Relaxed structures: R-3m CsICl2(0001) on P63/mmc WSe2(0001)

4 cells of CsICl2(0001) on 13 of WSe2(0001), with [11-20] along [7-5-20]; the film is strained by −4.6% and −4.6% in the plane and +1.8% along its normal. The learned potential PET-MAD placed the film on the substrate, for up to three pairs of terminations. DFT then relaxed up to 6 Å on each side of the interface, with the rest of the substrate held and the rest of the film rigid, and the same atoms of each slab alone.

The interface (40 Cl, 20 Cs, 20 I, 104 Se and 52 W atoms), relaxed in r2SCAN+rVV10:
236
Lattice="-3.2993 11.4292 0 -8.2483 -8.5719 0 0 0 61.44" pbc="T T F"
Se -8.242 -4.769 6.541
Se -4.942 -4.769 6.541
Se -9.892 -1.912 6.541
Se -6.592 -1.912 6.541
Se -3.293 -1.912 6.541
Se -8.242 0.946 6.541
Se -4.942 0.946 6.541
Se -1.643 0.946 6.541
Se -9.892 3.803 6.541
Se -6.592 3.803 6.541
Se -3.293 3.803 6.541
Se -4.942 6.66 6.541
Se -3.293 9.518 6.541
W -8.245 -6.674 8.204
W -6.595 -3.817 8.204
W -8.245 -0.959 8.204
W -4.945 -0.959 8.204
W -1.646 -0.959 8.204
W -9.894 1.898 8.204
W -6.595 1.898 8.204
W -3.296 1.898 8.204
W -8.245 4.755 8.204
W -4.945 4.755 8.204
W -1.646 4.755 8.204
W -6.595 7.613 8.204
W -3.296 7.613 8.204
Se -8.245 -4.769 9.865
Se -4.945 -4.769 9.865
Se -9.894 -1.912 9.865
Se -6.595 -1.912 9.865
Se -3.296 -1.912 9.865
Se -8.245 0.945 9.865
Se -4.945 0.945 9.865
Se -1.646 0.945 9.865
Se -9.894 3.803 9.865
Se -6.595 3.803 9.865
Se -3.296 3.803 9.865
Se -4.945 6.66 9.865
Se -3.296 9.517 9.865
Se -8.248 -6.667 13.181
Se -6.599 -3.81 13.181
Se -8.248 -0.952 13.181
Se -4.949 -0.952 13.181
Se -1.65 -0.952 13.181
Se -9.898 1.905 13.181
Se -6.599 1.905 13.181
Se -3.299 1.905 13.181
Se -8.248 4.762 13.181
Se -4.949 4.762 13.181
Se -1.65 4.762 13.181
Se -6.599 7.619 13.181
Se -3.299 7.619 13.181
W -8.248 -4.762 14.847
W -4.949 -4.762 14.847
W -9.898 -1.905 14.847
W -6.599 -1.905 14.847
W -3.299 -1.905 14.847
W -8.248 0.952 14.847
W -4.949 0.952 14.847
W -1.65 0.952 14.847
W -9.898 3.81 14.847
W -6.599 3.81 14.847
W -3.299 3.81 14.847
W -4.949 6.667 14.847
W -3.299 9.524 14.847
Se -8.248 -6.667 16.513
Se -6.599 -3.81 16.513
Se -8.248 -0.952 16.513
Se -4.949 -0.952 16.513
Se -1.65 -0.952 16.513
Se -9.898 1.905 16.513
Se -6.599 1.905 16.513
Se -3.299 1.905 16.513
Se -8.248 4.762 16.513
Se -4.949 4.762 16.513
Se -1.65 4.762 16.513
Se -6.599 7.619 16.513
Se -3.299 7.619 16.513
Se -8.248 -4.762 19.722
Se -4.949 -4.762 19.722
Se -9.898 -1.905 19.722
Se -6.599 -1.905 19.722
Se -3.299 -1.905 19.722
Se -8.248 0.952 19.722
Se -4.949 0.952 19.722
Se -1.65 0.952 19.722
Se -9.898 3.81 19.722
Se -6.599 3.81 19.722
Se -3.299 3.81 19.722
Se -4.949 6.667 19.722
Se -3.299 9.524 19.722
W -8.248 -6.667 21.389
W -6.599 -3.81 21.389
W -8.248 -0.952 21.389
W -4.949 -0.952 21.389
W -1.65 -0.952 21.389
W -9.898 1.905 21.389
W -6.599 1.905 21.389
W -3.299 1.905 21.389
W -8.248 4.762 21.389
W -4.949 4.762 21.389
W -1.65 4.762 21.389
W -6.599 7.619 21.389
W -3.299 7.619 21.389
Se -8.248 -4.762 23.055
Se -4.949 -4.762 23.055
Se -9.898 -1.905 23.055
Se -6.599 -1.905 23.055
Se -3.299 -1.905 23.055
Se -8.248 0.952 23.055
Se -4.949 0.952 23.055
Se -1.65 0.952 23.055
Se -9.898 3.81 23.055
Se -6.599 3.81 23.055
Se -3.299 3.81 23.055
Se -4.949 6.667 23.055
Se -3.299 9.524 23.055
Se -8.254 -6.648 26.348
Se -6.604 -3.79 26.346
Se -8.253 -0.933 26.347
Se -3.309 1.924 26.35
Se -8.255 4.778 26.35
Se -4.958 4.779 26.349
Se -6.607 7.638 26.348
Se -4.954 -0.932 26.35
Se -1.657 -0.936 26.351
Se -9.906 1.926 26.352
Se -6.603 1.925 26.35
Se -1.659 4.784 26.351
Se -3.305 7.641 26.352
W -8.253 -4.74 28.011
W -4.958 -4.746 28.014
W -9.902 -1.881 28.017
W -6.602 -1.886 28.015
W -3.308 -1.887 28.018
W -8.252 0.973 28.013
W -4.956 0.97 28.021
W -1.658 0.972 28.012
W -9.903 3.831 28.019
W -6.607 3.827 28.02
W -3.31 3.83 28.017
W -4.956 6.684 28.013
W -3.306 9.545 28.019
Se -8.26 -6.643 29.67
Se -6.604 -3.79 29.684
Se -8.247 -0.929 29.672
Se -4.956 -0.935 29.689
Se -1.66 -0.931 29.684
Se -9.9 1.925 29.683
Se -6.606 1.923 29.686
Se -3.303 1.923 29.682
Se -8.255 4.783 29.688
Se -4.958 4.783 29.685
Se -1.656 4.784 29.676
Se -6.608 7.633 29.671
Se -3.308 7.637 29.683
Cl -4.832 2.834 32.834
Cl -7.349 -7.293 32.865
Cl -3.191 -2.829 32.864
Cl -9.137 -1.634 32.856
Cs -3.231 9.408 33.314
Cs -1.573 3.62 33.411
I -4.864 2.78 35.349
I -7.309 -7.271 35.419
I -3.204 -2.898 35.374
I -9.033 -1.567 35.41
Cl -5.695 -0.577 37.126
Cl -1.541 3.705 37.098
Cl -7.339 5.138 37.126
Cl -3.191 9.426 37.101
Cs -6.463 -3.899 37.642
Cs -2.415 0.363 37.653
Cs -8.116 1.813 37.653
Cs -4.068 6.081 37.651
Cl -7.338 -7.249 37.987
Cl -3.188 -2.952 38.004
Cl -8.989 -1.534 37.975
Cl -4.84 2.758 37.974
I -5.681 -0.577 39.658
I -1.556 3.708 39.658
I -7.33 5.137 39.658
I -3.206 9.423 39.658
Cl -6.506 -3.912 41.261
Cl -2.382 0.374 41.261
Cl -8.156 1.802 41.261
Cl -4.032 6.089 41.261
Cs -7.33 -7.244 41.737
Cs -3.206 -2.958 41.737
Cs -8.98 -1.53 41.737
Cs -4.856 2.756 41.737
Cl -5.681 -0.577 42.212
Cl -1.557 3.709 42.212
Cl -7.331 5.138 42.212
Cl -3.206 9.424 42.212
I -6.505 -3.911 43.815
I -2.381 0.375 43.815
I -8.155 1.804 43.815
I -4.031 6.09 43.815
Cl -7.331 -7.246 45.418
Cl -3.207 -2.96 45.418
Cl -8.981 -1.531 45.418
Cl -4.857 2.755 45.418
Cs -5.681 -0.577 45.895
Cs -1.557 3.709 45.895
Cs -7.33 5.137 45.895
Cs -3.206 9.423 45.895
Cl -6.506 -3.91 46.37
Cl -2.382 0.375 46.37
Cl -8.155 1.804 46.37
Cl -4.031 6.09 46.37
I -7.33 -7.244 47.972
I -3.206 -2.958 47.972
I -8.98 -1.53 47.972
I -4.856 2.756 47.972
Cl -5.673 -0.576 49.74
Cl -1.569 3.705 49.714
Cl -7.323 5.138 49.74
Cl -3.219 9.42 49.714
Cs -6.549 -3.924 50.025
Cs -2.335 0.389 50.003
Cs -8.198 1.79 50.025
Cs -3.985 6.104 50.003
Cl -7.312 -7.238 50.521
Cl -3.225 -2.962 50.54
Cl -8.962 -1.523 50.521
Cl -4.875 2.753 50.54
I -5.659 -0.568 52.284
I -1.58 3.712 52.333
I -7.309 5.146 52.284
I -3.23 9.426 52.333
Cs -3.176 -2.946 54.211
Cs -4.826 2.769 54.211
Cl -5.558 -0.537 54.854
Cl -1.645 3.706 54.853
Cl -7.207 5.178 54.854
Cl -3.295 9.42 54.853

The strained slab of R-3m CsICl2(0001) alone (40 Cl, 20 Cs and 20 I atoms), relaxed in r2SCAN+rVV10:
80
Lattice="-3.2993 11.4292 0 -8.2483 -8.5719 0 0 0 35.84" pbc="T T F"
Cl -7.49 -7.276 6.911
Cl -3.164 -2.768 6.934
Cl -9.121 -1.554 6.913
Cl -4.698 2.583 6.932
Cs -1.582 3.715 7.564
Cs -3.237 9.428 7.567
I -3.207 -2.888 9.435
I -4.811 2.683 9.432
I -7.365 -7.247 9.471
I -9.004 -1.528 9.474
Cl -5.695 -0.581 11.232
Cl -1.54 3.716 11.201
Cl -7.339 5.135 11.225
Cl -3.189 9.43 11.201
Cs -6.459 -3.896 11.741
Cs -8.108 1.819 11.748
Cs -4.072 6.079 11.746
Cs -2.421 0.365 11.764
Cl -7.335 -7.244 12.03
Cl -8.987 -1.53 12.033
Cl -3.19 -2.957 12.068
Cl -4.842 2.767 12.064
I -5.681 -0.577 13.765
I -1.557 3.709 13.765
I -7.331 5.138 13.765
I -3.207 9.424 13.765
Cl -6.507 -3.911 15.368
Cl -2.383 0.375 15.368
Cl -8.157 1.803 15.368
Cl -4.032 6.089 15.368
Cs -7.331 -7.244 15.845
Cs -3.207 -2.958 15.845
Cs -8.981 -1.529 15.845
Cs -4.856 2.757 15.845
Cl -5.681 -0.576 16.32
Cl -1.557 3.71 16.32
Cl -7.331 5.138 16.32
Cl -3.207 9.424 16.32
I -6.506 -3.91 17.922
I -2.382 0.376 17.922
I -8.156 1.804 17.922
I -4.032 6.09 17.922
Cl -7.332 -7.245 19.525
Cl -3.208 -2.959 19.525
Cl -8.982 -1.53 19.525
Cl -4.857 2.756 19.525
Cs -5.681 -0.576 20.002
Cs -1.557 3.709 20.002
Cs -7.331 5.138 20.002
Cs -3.207 9.424 20.002
Cl -6.506 -3.91 20.477
Cl -2.382 0.376 20.477
Cl -8.156 1.805 20.477
Cl -4.032 6.091 20.477
I -7.331 -7.244 22.08
I -3.207 -2.958 22.08
I -8.98 -1.529 22.08
I -4.856 2.757 22.08
Cl -5.674 -0.576 23.848
Cl -1.569 3.706 23.821
Cl -7.324 5.139 23.848
Cl -3.219 9.42 23.821
Cs -6.549 -3.924 24.133
Cs -2.336 0.39 24.111
Cs -8.199 1.791 24.133
Cs -3.985 6.104 24.111
Cl -7.312 -7.237 24.628
Cl -3.225 -2.961 24.647
Cl -8.962 -1.523 24.628
Cl -4.875 2.753 24.647
I -5.66 -0.568 26.391
I -1.58 3.712 26.441
I -7.31 5.147 26.391
I -3.23 9.427 26.441
Cs -3.177 -2.945 28.318
Cs -4.827 2.769 28.318
Cl -5.558 -0.536 28.961
Cl -1.646 3.706 28.961
Cl -7.208 5.178 28.961
Cl -3.296 9.421 28.961
